Relaxed point defects in MgCa3Se4 (Pm-3m)

Each is one defect in a periodic cell, named by the atoms that it adds and removes. Nearby atoms may have rearranged, and its site needn't be the most stable one. Unless it was free, the lattice is the bulk crystal's, which may come from another functional.

One Se vacancy (Ca18Mg6Se23, charge -2), relaxed in r2SCAN+rVV10:
47
Lattice="-5.815 -5.815 5.815 -5.815 5.815 5.815 -5.815 0 -11.63" pbc="T T T"
Ca -8.709 0.001 -8.722
Se -5.823 -0.002 -8.669
Mg -5.824 -0.002 -5.893
Ca -8.721 -3.025 -5.816
Se -8.721 -0.002 -5.818
Ca -8.723 3.026 -5.819
Mg -11.622 0.001 -5.738
Se -11.621 -0.001 -2.969
Se -14.536 -2.891 -2.889
Ca -11.631 -2.908 -2.908
Se -8.724 -2.925 -2.928
Ca -8.736 -0.001 -2.913
Ca -2.898 -0.001 -2.936
Se -14.535 2.89 -2.888
Ca -11.628 2.906 -2.912
Se -8.723 2.923 -2.933
Se -5.814 -0.001 -2.82
Ca -14.559 -0.001 -2.722
Se -11.633 -3.109 0.008
Ca -8.735 -2.909 -0.008
Se -5.814 -2.791 -0.003
Mg -17.075 0.013 0.001
Mg -11.999 0.004 0.005
Se -8.86 -0.002 0.006
Mg -5.814 -0.001 -0.002
Se -2.769 0 -0.012
Se -5.815 2.789 -0.003
Ca -8.735 2.905 -0.013
Se -11.629 3.103 0.007
Ca -14.516 -0.001 2.72
Se -5.816 -0.001 2.814
Ca -11.63 -2.907 2.898
Se -8.723 -2.908 2.907
Ca -5.815 -2.91 2.911
Ca -8.731 -0.001 2.931
Ca -11.63 2.906 2.9
Se -8.721 2.907 2.903
Ca -5.812 2.909 2.911
Se -11.622 -0.001 3.124
Se -14.502 -0.002 5.743
Ca -8.709 -2.908 5.822
Se -5.811 -2.712 5.804
Mg -11.628 0.001 5.812
Se -5.815 2.707 5.802
Ca -8.708 2.908 5.819
Se -8.757 0.001 5.881
Se -11.637 0 8.496

One Se vacancy (Ca18Mg6Se23, charge +1, atomic moments summing to 0.2 μB), relaxed in r2SCAN+rVV10:
47
Lattice="-5.815 -5.815 5.815 -5.815 5.815 5.815 -5.815 0 -11.63" pbc="T T T"
Ca -8.727 -0.001 -8.713
Se -5.815 -0.002 -8.748
Se -11.624 -2.986 -5.815
Ca -8.723 -2.902 -5.818
Se -8.713 0 -5.818
Mg -5.797 0.004 -5.788
Se -2.947 -0.001 -5.839
Ca -8.72 2.901 -5.818
Se -11.621 2.972 -5.814
Se -14.537 -2.886 -2.885
Ca -11.629 -2.908 -2.912
Se -8.721 -2.931 -2.936
Se -11.628 0 -2.905
Ca -8.716 -0.001 -2.923
Se -5.818 -0.001 -2.937
Ca -2.916 -0.001 -2.923
Se -14.538 2.884 -2.885
Ca -11.629 2.907 -2.91
Se -8.721 2.929 -2.936
Se -5.815 -2.971 -0.002
Ca -8.715 -2.918 -0.004
Se -11.635 -2.835 -0.007
Mg -11.361 0 0.012
Se -8.628 0 -0.013
Mg -5.815 0 0.001
Se -3.001 -0.002 0.008
Mg -0.268 0.008 -0.004
Se -11.638 2.829 -0.007
Ca -8.717 2.917 -0.004
Se -5.815 2.969 -0.002
Se -11.634 -0.001 2.842
Ca -11.624 -2.904 2.905
Se -8.722 -2.909 2.904
Ca -5.82 -2.912 2.906
Ca -14.539 -0.001 2.905
Ca -8.714 -0.001 2.918
Se -5.81 -0.001 2.934
Ca -11.625 2.902 2.904
Se -8.722 2.906 2.904
Ca -5.819 2.911 2.905
Ca -8.728 -2.898 5.813
Mg -11.626 -0.001 5.822
Se -8.689 -0.001 5.833
Mg -5.836 0.019 5.794
Ca -8.729 2.897 5.813
Ca -8.719 -0.001 8.72
Se -11.625 -0.002 8.779

One Se vacancy (Ca18Mg6Se23, charge -1, atomic moments summing to 0.3 μB), relaxed in r2SCAN+rVV10:
47
Lattice="-5.815 -5.815 5.815 -5.815 5.815 5.815 -5.815 0 -11.63" pbc="T T T"
Ca -8.713 0 -8.725
Se -5.81 -0.001 -8.697
Mg -5.824 -0.001 -5.874
Ca -8.723 -2.986 -5.817
Mg -11.621 0.001 -5.758
Se -8.721 -0.001 -5.818
Ca -8.721 2.986 -5.818
Se -14.535 -2.895 -2.893
Ca -11.63 -2.908 -2.91
Se -8.724 -2.921 -2.926
Ca -5.813 -2.907 -2.909
Se -11.634 0 -2.939
Ca -8.731 0 -2.91
Ca -2.899 -0.001 -2.932
Se -14.535 2.894 -2.892
Ca -11.629 2.907 -2.91
Se -8.723 2.92 -2.929
Ca -5.814 2.907 -2.91
Ca -14.557 -0.001 -2.781
Se -5.817 0 -2.821
Se -11.635 -3.044 0.005
Ca -8.73 -2.91 -0.006
Se -5.814 -2.821 -0.002
Mg -17.278 0.004 0.026
Mg -11.798 0.002 -0.026
Se -8.872 -0.001 0.003
Mg -5.815 0 -0.002
Se -2.757 0 -0.008
Se -5.815 2.82 -0.003
Ca -8.731 2.908 -0.008
Se -11.636 3.039 0.004
Ca -14.516 -0.001 2.777
Se -5.812 -0.001 2.816
Se -8.722 -2.908 2.906
Ca -5.816 -2.908 2.904
Ca -8.729 -0.001 2.927
Se -8.722 2.907 2.904
Ca -5.815 2.906 2.905
Se -11.627 0 3.063
Ca -8.714 -2.906 5.818
Se -5.808 -2.774 5.805
Se -14.52 -0.001 5.759
Mg -11.629 0 5.813
Se -5.808 2.773 5.807
Ca -8.713 2.905 5.817
Se -8.739 0 5.866
Se -11.632 -0.001 8.561

One Ca vacancy (Ca17Mg6Se24, charge -2), relaxed in r2SCAN+rVV10:
47
Lattice="-5.815 -5.815 5.815 -5.815 5.815 5.815 -5.815 0 -11.63" pbc="T T T"
Ca -8.694 0.049 -8.728
Se -5.816 -0.001 -8.717
Mg -5.826 0.167 -6.024
Ca -8.707 2.913 -5.865
Ca -8.74 -2.901 -5.772
Se -8.721 0.007 -5.81
Se -2.982 0.006 -5.812
Se -11.624 2.895 -5.804
Mg -11.61 -5.652 -5.601
Mg -11.614 -0.141 -5.618
Se -8.694 -2.907 -2.906
Ca -5.835 -2.902 -2.922
Ca -14.518 -0.049 -2.923
Se -11.633 0.012 -2.911
Ca -8.746 -0.043 -2.899
Ca -2.907 0.013 -2.911
Ca -11.623 2.916 -2.902
Se -8.709 2.908 -2.925
Se -5.811 0.013 -2.791
Mg -11.633 -0.136 -0.215
Se -11.647 -2.895 0.013
Ca -8.768 -2.899 -0.045
Se -5.816 -2.899 -0.006
Se -14.552 0.007 -0.007
Se -8.79 0.007 0.006
Mg -5.824 0.003 -0.007
Se -2.817 0.007 -0.011
Se -11.641 2.885 -0.002
Ca -8.747 2.911 -0.025
Se -5.821 2.902 -0.006
Se -5.815 -0.001 2.764
Ca -11.632 -2.902 2.895
Se -8.723 -2.907 2.911
Ca -5.812 -2.903 2.907
Se -2.91 -2.91 2.911
Ca -14.568 0.045 2.908
Ca -8.723 -0.01 2.905
Se -8.718 2.91 2.896
Ca -5.785 2.913 2.921
Se -2.928 2.908 2.906
Se -11.634 -0.001 3.046
Se -5.8 -2.899 5.79
Mg -11.627 0.004 5.815
Se -8.645 0.006 5.801
Ca -8.706 2.912 5.821
Ca -8.679 -2.9 5.866
Se -11.635 0.013 8.58

One Ca vacancy (Ca17Mg6Se24, charge -3, atomic moments summing to 0.4 μB), relaxed in r2SCAN+rVV10:
47
Lattice="-5.815 -5.815 5.815 -5.815 5.815 5.815 -5.815 0 -11.63" pbc="T T T"
Ca -8.687 0.048 -8.718
Se -5.812 -0.015 -8.725
Mg -5.821 0.135 -6.02
Ca -8.693 2.912 -5.86
Ca -8.746 -2.903 -5.775
Se -8.737 0.005 -5.818
Se -2.934 -0.002 -5.82
Se -11.62 2.897 -5.817
Mg -11.622 -5.68 -5.599
Mg -11.622 -0.107 -5.616
Se -8.695 -2.904 -2.912
Ca -5.84 -2.899 -2.925
Ca -14.504 -0.04 -2.905
Se -11.627 0.014 -2.922
Ca -8.751 -0.043 -2.918
Ca -2.908 0.012 -2.914
Ca -11.629 2.908 -2.909
Se -8.717 2.91 -2.918
Se -5.813 0.016 -2.729
Mg -11.633 -0.101 -0.217
Ca -8.775 -2.907 -0.054
Se -11.643 -2.894 0.02
Se -5.813 -2.897 -0.003
Se -14.57 0.004 -0.005
Se -8.744 -0.001 -0.005
Mg -5.826 0.006 -0.001
Se -2.857 0.007 -0.004
Se -11.638 2.884 -0.004
Ca -8.744 2.908 -0.018
Se -5.816 2.907 -0.006
Se -5.812 -0.007 2.732
Ca -11.637 -2.898 2.892
Se -8.722 -2.903 2.903
Ca -5.807 -2.908 2.913
Se -2.913 -2.904 2.912
Ca -14.567 0.047 2.898
Ca -8.724 -0.004 2.901
Se -8.722 2.912 2.904
Ca -5.789 2.907 2.915
Se -2.934 2.911 2.905
Se -11.63 0.005 3.097
Se -5.801 -2.898 5.788
Mg -11.631 0.006 5.816
Se -8.682 0.009 5.81
Ca -8.701 2.914 5.827
Ca -8.671 -2.9 5.86
Se -11.628 0.003 8.542

One interstitial Se atom (Ca18Mg6Se25, charge -2), loosely relaxed in r2SCAN+rVV10:
49
Lattice="-5.815 -5.815 5.815 -5.815 5.815 5.815 -5.815 0 -11.63" pbc="T T T"
Ca -8.654 -0.013 -8.664
Se -8.708 2.888 -8.732
Se -5.881 -0.103 -7.988
Ca -8.865 -3.025 -5.781
Ca -8.606 2.969 -5.821
Se -8.69 0.05 -5.733
Mg -5.856 0.078 -5.526
Mg -11.288 0.307 -5.471
Se -10.834 -4.913 -5.059
Ca -11.599 -3.03 -3.072
Ca -2.936 0.002 -2.997
Se -8.674 -2.845 -2.86
Ca -8.715 0.017 -2.867
Se -11.551 0.059 -2.879
Se -14.544 2.893 -2.888
Se -8.725 2.927 -2.914
Ca -14.469 -0.014 -2.833
Se -5.808 0.004 -2.847
Ca -11.631 2.96 -2.784
Se -13.754 -0.104 -0.075
Se -5.807 2.848 -0.059
Se -11.534 -3.014 0.027
Ca -8.714 -2.931 -0.002
Se -5.849 -2.83 0.03
Mg -5.827 -0.004 0.005
Se -3.013 -0.032 -0.043
Ca -8.717 2.946 -0.006
Se -8.672 0.013 0.051
Mg -11.313 0.136 0.121
Se -11.59 2.878 0.121
Se -5.762 0.027 2.635
Ca -14.715 0.036 2.709
Ca -5.782 2.837 2.806
Ca -11.63 -2.862 2.877
Se -8.717 -2.925 2.912
Se -8.692 2.91 2.933
Ca -5.81 -2.867 2.97
Se -11.598 0.006 2.986
Ca -8.656 -0.016 3.012
Ca -11.628 2.878 2.952
Mg -6.362 5.32 5.262
Se -5.987 -2.008 5.665
Mg -11.683 -0.023 5.724
Ca -8.682 -2.861 5.817
Se -14.379 -0.002 5.774
Ca -8.818 2.839 5.85
Se -5.844 2.845 5.79
Se -9.051 0.027 5.888
Se -11.651 -0.041 8.616

One interstitial Se atom (Ca18Mg6Se25, charge -1, atomic moments summing to 0.6 μB), loosely relaxed in r2SCAN+rVV10:
49
Lattice="-5.815 -5.815 5.815 -5.815 5.815 5.815 -5.815 0 -11.63" pbc="T T T"
Ca -8.687 -0.017 -8.674
Se -8.706 2.882 -8.723
Se -5.857 -0.078 -8.184
Ca -8.669 -2.918 -5.787
Se -11.627 2.871 -5.803
Ca -8.6 2.939 -5.815
Se -8.67 0.045 -5.744
Mg -5.771 0.047 -5.645
Mg -11.275 0.304 -5.45
Se -10.836 -4.576 -5.341
Ca -11.594 -2.983 -3.011
Ca -2.947 -0.007 -2.986
Se -8.669 -2.849 -2.862
Ca -8.698 0.022 -2.85
Se -5.807 -0.004 -2.891
Se -14.531 2.892 -2.873
Se -8.716 2.931 -2.907
Ca -14.495 -0.018 -2.843
Se -11.563 0.044 -2.843
Ca -11.615 2.942 -2.788
Se -11.536 -2.99 0.008
Ca -8.703 -2.926 0.012
Se -5.841 -2.838 0.048
Se -13.898 -0.104 -0.03
Mg -5.855 -0.03 0.038
Se -3 -0.04 -0.024
Se -5.832 2.822 -0.045
Ca -8.706 2.923 0.008
Se -8.697 0.002 0.059
Mg -11.382 0.062 0.141
Se -11.563 2.883 0.109
Se -5.777 -0.003 2.706
Ca -14.646 0.053 2.777
Ca -5.787 2.818 2.829
Ca -11.624 -2.889 2.882
Se -8.717 -2.938 2.919
Se -8.688 2.9 2.949
Ca -5.803 -2.917 2.996
Se -11.61 -0.005 2.983
Ca -8.673 -0.028 3.006
Ca -11.613 2.885 2.968
Mg -6.358 5.323 5.281
Se -6.078 -2.044 5.709
Mg -11.683 -0.034 5.742
Ca -8.771 -2.884 5.822
Se -14.416 -0.009 5.777
Se -9.027 0.018 5.886
Ca -8.807 2.832 5.862
Se -11.661 -0.073 8.607

One interstitial Ca atom (Ca19Mg6Se24, charge +2), relaxed in r2SCAN+rVV10:
49
Lattice="-5.815 -5.815 5.815 -5.815 5.815 5.815 -5.815 0 -11.63" pbc="T T T"
Se -8.685 -2.897 -8.59
Ca -8.638 0.002 -8.637
Se -5.725 0.08 -8.476
Se -8.703 0.094 -5.759
Se -11.613 2.898 -5.787
Ca -8.636 2.978 -5.766
Ca -8.592 -2.788 -5.716
Se -11.546 -2.677 -5.74
Mg -11.497 0.026 -5.683
Mg -5.833 0.102 -5.733
Ca -11.285 -5.492 -5.484
Ca -3.075 0.244 -3.064
Se -14.413 -2.899 -2.876
Se -11.583 0.099 -2.886
Se -5.84 0.074 -2.883
Se -8.69 2.999 -2.875
Ca -11.535 -2.787 -2.797
Se -8.66 -2.828 -2.847
Ca -5.774 -2.822 -2.833
Ca -14.447 0.002 -2.825
Ca -8.709 0.092 -2.849
Ca -11.576 2.979 -2.802
Ca -8.705 -2.818 0.035
Mg -5.907 -0.015 0.041
Se -2.868 -0.014 0.019
Se -5.744 2.883 -0.035
Ca -8.649 2.993 0.022
Se -11.574 -2.865 0.062
Se -5.84 -2.818 0.068
Se -14.269 0.083 0.073
Mg -11.513 0.139 0.1
Se -8.701 0.092 0.07
Se -11.528 3.005 0.089
Ca -5.557 2.734 2.729
Ca -11.608 -2.814 2.917
Se -5.744 -0.021 2.913
Ca -5.79 -2.871 2.981
Se -8.676 -2.8 2.954
Ca -14.414 0.081 2.985
Se -11.526 0.093 2.967
Ca -8.644 0.069 2.979
Se -8.613 3.016 3.011
Mg -7.173 4.417 4.456
Mg -11.601 -0.042 5.731
Ca -8.641 -2.88 5.836
Se -14.379 0.07 5.824
Se -8.766 -0.029 5.891
Ca -8.901 2.731 6.08
Se -11.6 -0.009 8.769

One interstitial Ca atom (Ca19Mg6Se24, charge +1, atomic moments summing to 0.3 μB), relaxed in r2SCAN+rVV10:
49
Lattice="-5.815 -5.815 5.815 -5.815 5.815 5.815 -5.815 0 -11.63" pbc="T T T"
Se -8.682 -2.896 -8.585
Ca -8.643 0.003 -8.644
Se -5.736 0.069 -8.478
Se -8.692 0.084 -5.763
Se -11.611 2.864 -5.788
Ca -8.639 2.973 -5.767
Ca -8.599 -2.803 -5.711
Se -11.545 -2.672 -5.735
Mg -11.495 0.019 -5.686
Mg -5.844 0.097 -5.744
Ca -11.291 -5.497 -5.491
Ca -3.065 0.24 -3.058
Se -14.406 -2.898 -2.873
Se -11.588 0.086 -2.875
Ca -8.715 0.093 -2.858
Se -5.838 0.082 -2.892
Se -8.684 3 -2.867
Ca -11.527 -2.803 -2.802
Se -8.646 -2.818 -2.838
Ca -5.766 -2.815 -2.832
Ca -14.456 0.004 -2.832
Ca -11.577 2.974 -2.806
Ca -8.705 -2.81 0.037
Mg -5.893 0.006 0.044
Se -2.889 -0.012 0.021
Se -5.747 2.908 -0.038
Ca -8.647 2.999 0.028
Se -11.573 -2.861 0.064
Se -5.843 -2.798 0.067
Se -14.269 0.072 0.062
Mg -11.52 0.128 0.091
Se -8.697 0.099 0.07
Se -11.526 3.002 0.09
Ca -5.55 2.733 2.726
Ca -11.605 -2.808 2.918
Se -5.745 -0.025 2.921
Ca -5.786 -2.879 2.982
Se -8.677 -2.799 2.954
Ca -14.434 0.089 2.966
Se -11.533 0.097 2.969
Ca -8.641 0.071 2.985
Se -8.606 3.016 3.016
Mg -7.165 4.415 4.47
Mg -11.597 -0.022 5.746
Ca -8.644 -2.886 5.841
Se -14.389 0.079 5.816
Se -8.757 -0.033 5.888
Ca -8.904 2.73 6.086
Se -11.601 -0.009 8.758

Se in place of one Ca atom (Ca17Mg6Se25, charge -2), relaxed in r2SCAN+rVV10:
48
Lattice="-5.815 -5.815 5.815 -5.815 5.815 5.815 -5.815 0 -11.63" pbc="T T T"
Se -5.869 -0.444 -9.591
Se -8.732 -2.876 -8.702
Ca -8.59 0.126 -8.73
Se -5.801 1.256 -7.777
Mg -11.324 -5.321 -6.103
Ca -8.711 2.953 -5.871
Ca -8.731 -2.828 -5.778
Se -8.766 0.03 -5.794
Mg -11.531 -0.051 -5.714
Mg -5.899 -0.123 -5.606
Se -5.814 0.06 -2.983
Ca -5.797 -2.871 -2.911
Se -8.6 -2.834 -2.937
Se -11.624 -0.113 -2.868
Ca -14.49 -0.008 -2.948
Ca -8.759 -0.004 -2.898
Ca -2.912 0.06 -2.893
Ca -11.629 2.702 -2.938
Se -8.725 2.948 -2.916
Ca -8.772 -2.878 -0.072
Mg -11.679 -0.025 -0.114
Se -5.821 -2.913 -0.012
Se -14.455 0.09 -0.036
Se -8.626 0.055 0.001
Se -3.172 0.057 -0.029
Se -11.602 2.998 -0.048
Ca -8.698 2.96 -0.021
Se -5.823 3.003 0.006
Se -11.636 -2.657 0.117
Mg -5.832 0.045 0.116
Se -11.667 0.056 2.846
Se -8.727 -2.858 2.898
Ca -11.644 -2.846 2.947
Ca -5.816 -2.829 2.881
Ca -8.731 0.036 2.902
Se -5.808 0.032 2.855
Ca -14.733 0.122 2.927
Ca -5.83 2.93 2.926
Se -8.725 2.955 2.903
Mg -11.632 0.055 5.672
Se -5.82 -2.767 5.789
Se -14.373 0.029 5.843
Se -8.856 0.045 5.792
Se -5.825 2.602 5.791
Ca -8.7 2.973 5.838
Ca -8.712 -2.863 5.857
Se -8.835 -2.83 8.705
Se -11.636 0.058 8.815

Se in place of one Ca atom (Ca17Mg6Se25, charge -4), loosely relaxed in r2SCAN+rVV10:
48
Lattice="-5.815 -5.815 5.815 -5.815 5.815 5.815 -5.815 0 -11.63" pbc="T T T"
Se -6.048 -0.498 -10.076
Se -8.723 -2.893 -8.696
Ca -8.387 0.131 -8.68
Se -5.942 1.094 -7.249
Ca -8.261 2.765 -5.973
Ca -8.742 -2.854 -5.78
Se -8.91 -0.079 -5.767
Mg -5.583 -0.36 -5.412
Ca -11.603 2.826 -3.11
Ca -14.461 -0.009 -2.982
Se -8.664 -2.855 -2.941
Se -11.64 -0.013 -2.925
Ca -8.8 0.001 -2.919
Se -5.845 0.068 -2.917
Ca -2.937 0.052 -2.859
Se -8.73 2.974 -2.939
Ca -5.836 -2.915 -2.827
Mg -11.869 0.288 -0.354
Ca -8.927 -2.918 -0.096
Se -14.501 0.072 -0.063
Se -5.819 -2.885 0.024
Se -8.484 0.064 -0.028
Se -3.299 0.079 -0.039
Se -11.579 2.87 -0.015
Ca -8.644 2.923 -0.03
Mg -5.865 -0.06 0.136
Se -5.8 3.047 0.054
Se -11.501 -1.983 0.396
Ca -5.812 -2.807 2.846
Se -5.828 0.005 2.83
Se -8.722 -2.884 2.903
Ca -8.817 0.021 2.873
Ca -15.197 0.161 2.939
Ca -5.789 2.877 2.928
Se -8.725 2.955 2.912
Ca -11.658 -2.742 3.022
Se -11.722 0.123 3.247
Mg -5.411 -5.307 5.31
Se -5.832 -2.806 5.723
Mg -5.753 -0.132 5.735
Se -5.71 2.4 5.68
Ca -8.706 -2.878 5.843
Mg -11.592 0.072 5.815
Se -8.768 0.056 5.786
Se -14.454 -0.019 5.9
Ca -8.536 3.05 5.856
Se -8.788 -2.826 8.662
Se -11.637 0.047 8.653

Se in place of one Ca atom (Ca17Mg6Se25, charge -3, atomic moments summing to 0.6 μB), loosely relaxed in r2SCAN+rVV10:
48
Lattice="-5.815 -5.815 5.815 -5.815 5.815 5.815 -5.815 0 -11.63" pbc="T T T"
Se -5.911 -0.506 -9.876
Se -8.731 -2.867 -8.699
Ca -8.454 0.146 -8.741
Se -5.754 1.098 -7.532
Ca -8.662 2.95 -5.874
Ca -8.741 -2.841 -5.782
Se -8.774 -0.001 -5.78
Mg -11.522 -0.116 -5.701
Mg -6.042 -0.279 -5.519
Se -8.621 -2.826 -2.954
Ca -14.458 0.001 -2.957
Se -5.826 0.068 -2.969
Ca -11.623 2.759 -3.005
Ca -5.808 -2.881 -2.869
Se -11.62 -0.072 -2.88
Ca -8.78 0.007 -2.879
Ca -2.91 0.065 -2.901
Se -8.735 2.955 -2.906
Ca -8.892 -2.919 -0.097
Se -14.453 0.109 -0.052
Mg -11.674 0.127 -0.113
Se -3.214 0.065 -0.052
Se -5.834 -2.859 -0.005
Se -8.625 0.058 0.006
Se -11.599 2.906 -0.028
Ca -8.681 2.964 -0.014
Se -5.818 2.965 0.021
Mg -5.846 0.029 0.121
Se -11.666 -2.375 0.229
Ca -5.82 -2.809 2.846
Se -5.792 0.022 2.821
Se -8.73 -2.858 2.893
Ca -8.734 0.039 2.907
Ca -14.864 0.122 2.937
Ca -5.803 2.903 2.919
Se -8.717 2.963 2.908
Ca -11.654 -2.793 2.971
Se -11.674 0.097 2.984
Mg -5.442 -5.291 5.415
Mg -11.619 0.086 5.699
Se -5.797 2.435 5.727
Ca -8.721 -2.873 5.848
Se -5.827 -2.761 5.75
Se -8.859 0.046 5.799
Ca -8.652 3.002 5.842
Se -14.289 0.012 5.868
Se -8.793 -2.825 8.701
Se -11.617 0.055 8.74

Se in place of one Mg atom (Ca18Mg5Se25, charge +2), loosely relaxed in r2SCAN+rVV10:
48
Lattice="-5.815 -5.815 5.815 -5.815 5.815 5.815 -5.815 0 -11.63" pbc="T T T"
Se -5.841 -0.017 -8.906
Ca -8.747 0 -8.666
Ca -8.723 -2.923 -5.82
Mg -11.608 -0.36 -5.752
Se -8.907 0.016 -5.806
Ca -8.663 2.921 -5.818
Se -11.625 3.197 -5.818
Mg -5.836 -0.015 -5.539
Se -11.647 0.005 -2.977
Ca -2.899 -0.004 -2.959
Ca -11.632 -2.924 -2.906
Se -8.726 -2.908 -2.913
Ca -5.82 -2.905 -2.904
Ca -14.522 0 -2.894
Ca -8.759 -0.001 -2.92
Ca -11.631 2.909 -2.856
Se -8.729 2.904 -2.914
Ca -5.819 2.886 -2.925
Se -5.818 -0.01 -2.742
Se -11.619 -3.162 -0.017
Ca -8.737 -2.944 -0.01
Se -5.83 -2.882 0.003
Se -14.336 -0.006 -0.013
Mg -11.658 0.016 -0.008
Se -8.901 -0.007 -0.007
Mg -6.252 -0.009 0.017
Se -2.597 -0.015 0
Ca -8.736 2.927 -0.006
Se -5.816 2.852 -0.023
Se -11.638 3.117 0.01
Se -11.625 -0.008 2.817
Se -5.833 -0.004 2.842
Ca -5.813 2.891 2.844
Se -8.726 -2.921 2.907
Ca -5.816 -2.91 2.894
Se -2.907 -2.9 2.889
Ca -14.541 -0.002 2.88
Ca -8.731 -0.005 2.91
Se -8.718 2.911 2.918
Se -2.917 2.898 2.899
Mg -11.659 -0.012 5.483
Se -5.827 -2.956 5.806
Ca -8.738 -2.876 5.81
Se -14.398 -0.012 5.801
Se -8.757 -0.001 5.817
Ca -8.78 2.86 5.814
Se -5.975 5.651 5.8
Se -11.623 -0.021 8.95

Se in place of one Mg atom (Ca18Mg5Se25, charge -2), relaxed in r2SCAN+rVV10:
48
Lattice="-5.815 -5.815 5.815 -5.815 5.815 5.815 -5.815 0 -11.63" pbc="T T T"
Se -8.719 2.864 -8.713
Se -5.821 -0.101 -8.355
Ca -8.869 -3.029 -5.833
Se -8.649 -0.025 -5.81
Se -11.62 2.818 -5.812
Ca -8.718 2.892 -5.81
Mg -5.838 -0.054 -5.74
Mg -11.582 0.292 -5.558
Se -11.619 -4.226 -5.264
Se -5.814 -0.058 -3.002
Se -8.725 -2.942 -2.917
Ca -2.876 -0.069 -2.898
Se -11.611 -0.049 -2.919
Ca -8.706 -0.05 -2.932
Ca -5.802 2.847 -2.88
Ca -11.638 2.892 -2.895
Se -8.721 2.852 -2.908
Ca -11.634 -2.981 -2.768
Se -5.843 -2.911 -0.139
Ca -8.722 -2.987 -0.021
Se -14.163 -0.078 -0.008
Se -8.748 -0.055 -0.007
Se -3.23 -0.085 -0.036
Mg -5.828 -0.034 0.016
Se -11.641 2.796 0.001
Se -5.792 2.818 -0.021
Ca -8.716 2.869 -0.015
Se -8.716 5.753 -0.016
Se -11.595 -2.937 0.073
Mg -11.569 -0.027 0.063
Ca -5.808 -3.028 2.639
Se -5.821 -0.016 2.772
Ca -11.634 2.848 2.843
Se -8.717 -2.983 2.878
Ca -8.694 -0.073 2.94
Ca -2.888 -0.058 2.861
Ca -14.584 -0.045 2.859
Se -8.718 2.837 2.875
Ca -5.804 2.883 2.895
Se -11.62 -0.062 2.99
Se -5.817 -2.118 5.228
Ca -8.566 -3.035 5.812
Mg -11.597 -0.109 5.788
Se -8.802 -0.034 5.824
Ca -8.708 2.881 5.774
Se -11.637 -0.064 8.432
Ca -8.758 -0.061 8.748
Se -8.718 2.833 8.682

Se in place of one Mg atom (Ca18Mg5Se25, charge -4), loosely relaxed in r2SCAN+rVV10:
48
Lattice="-5.815 -5.815 5.815 -5.815 5.815 5.815 -5.815 0 -11.63" pbc="T T T"
Se -5.658 -0.147 -7.996
Ca -8.738 -2.924 -5.864
Se -11.493 -2.19 -5.944
Se -8.634 0.048 -5.868
Ca -8.698 2.932 -5.865
Se -11.592 2.774 -5.846
Mg -5.944 0.146 -5.588
Ca -11.629 -3.215 -3.216
Ca -8.744 -0.046 -2.989
Se -5.826 -0.028 -3.049
Se -14.525 -2.902 -2.913
Se -8.701 -2.947 -2.946
Ca -14.5 -0.031 -2.927
Se -11.592 -0.035 -2.857
Se -14.487 2.895 -2.947
Ca -11.593 2.914 -2.917
Se -8.675 2.861 -2.935
Ca -2.798 -0.028 -2.845
Se -3.705 -0.132 -0.162
Mg -11.686 -0.028 -0.091
Ca -8.706 -2.986 -0.032
Se -5.849 -3.047 -0.013
Se -11.58 -2.833 -0.026
Se -14.297 -0.017 -0.008
Se -8.722 -0.035 -0.027
Se -11.602 2.688 0.043
Ca -8.721 2.928 -0.026
Se -5.804 2.914 -0.039
Mg -6.116 0.121 0.157
Se -0.673 0.597 0.602
Ca -2.626 0.003 2.589
Se -5.813 0.038 2.81
Ca -11.58 -2.931 2.896
Se -8.678 -2.941 2.885
Ca -5.761 -2.937 2.937
Ca -14.552 -0.039 2.884
Ca -11.603 2.866 2.915
Se -8.692 2.871 2.875
Ca -5.76 2.933 2.883
Se -11.605 -0.043 2.961
Ca -8.696 -0.039 2.95
Mg -5.73 0.255 5.7
Ca -8.45 -3.189 5.812
Mg -11.606 -0.007 5.836
Se -8.763 -0.017 5.795
Ca -8.704 2.94 5.79
Se -14.386 -0.033 5.855
Se -11.564 -0.019 8.478

Se in place of one Mg atom (Ca18Mg5Se25, charge +1, atomic moments summing to 0.7 μB), relaxed in r2SCAN+rVV10:
48
Lattice="-5.815 -5.815 5.815 -5.815 5.815 5.815 -5.815 0 -11.63" pbc="T T T"
Se -5.841 -0.017 -8.901
Ca -8.719 -2.939 -5.82
Mg -11.593 -0.37 -5.813
Se -8.806 0 -5.836
Ca -8.661 2.921 -5.825
Mg -5.808 -0.017 -5.592
Se -11.623 0.014 -3.05
Ca -11.642 -2.921 -2.908
Se -8.738 -2.913 -2.915
Ca -5.832 -2.91 -2.9
Ca -14.512 0.001 -2.897
Ca -8.747 -0.003 -2.937
Se -5.854 -0.01 -2.864
Ca -2.94 -0.001 -2.887
Ca -11.644 2.915 -2.859
Se -8.741 2.909 -2.922
Ca -5.827 2.894 -2.925
Se -11.611 -3.111 -0.021
Se -5.857 -3.026 0.015
Ca -8.737 -2.94 -0.005
Se -14.165 -0.008 -0.022
Se -8.763 -0.004 -0.007
Mg -5.928 -0.009 0.005
Se -3.262 -0.003 0.011
Mg -11.531 0.059 -0.002
Ca -8.728 2.926 -0.005
Se -11.621 3.047 0.006
Se -5.841 2.994 -0.014
Se -11.616 -0.006 2.829
Se -8.734 -2.916 2.905
Ca -5.832 -2.913 2.907
Se -2.92 -2.907 2.901
Ca -14.54 -0.001 2.87
Ca -8.728 -0.004 2.929
Ca -2.948 0.002 2.896
Se -8.73 2.91 2.916
Ca -5.829 2.902 2.852
Se -2.928 2.909 2.908
Se -5.853 0.008 3.022
Mg -11.66 -0.016 5.509
Se -5.831 -2.966 5.814
Ca -8.752 -2.924 5.813
Se -14.478 -0.012 5.812
Se -8.761 0.003 5.831
Ca -8.803 2.914 5.821
Se -5.825 3.191 5.815
Se -5.852 5.609 5.8
Se -11.633 -0.02 8.994
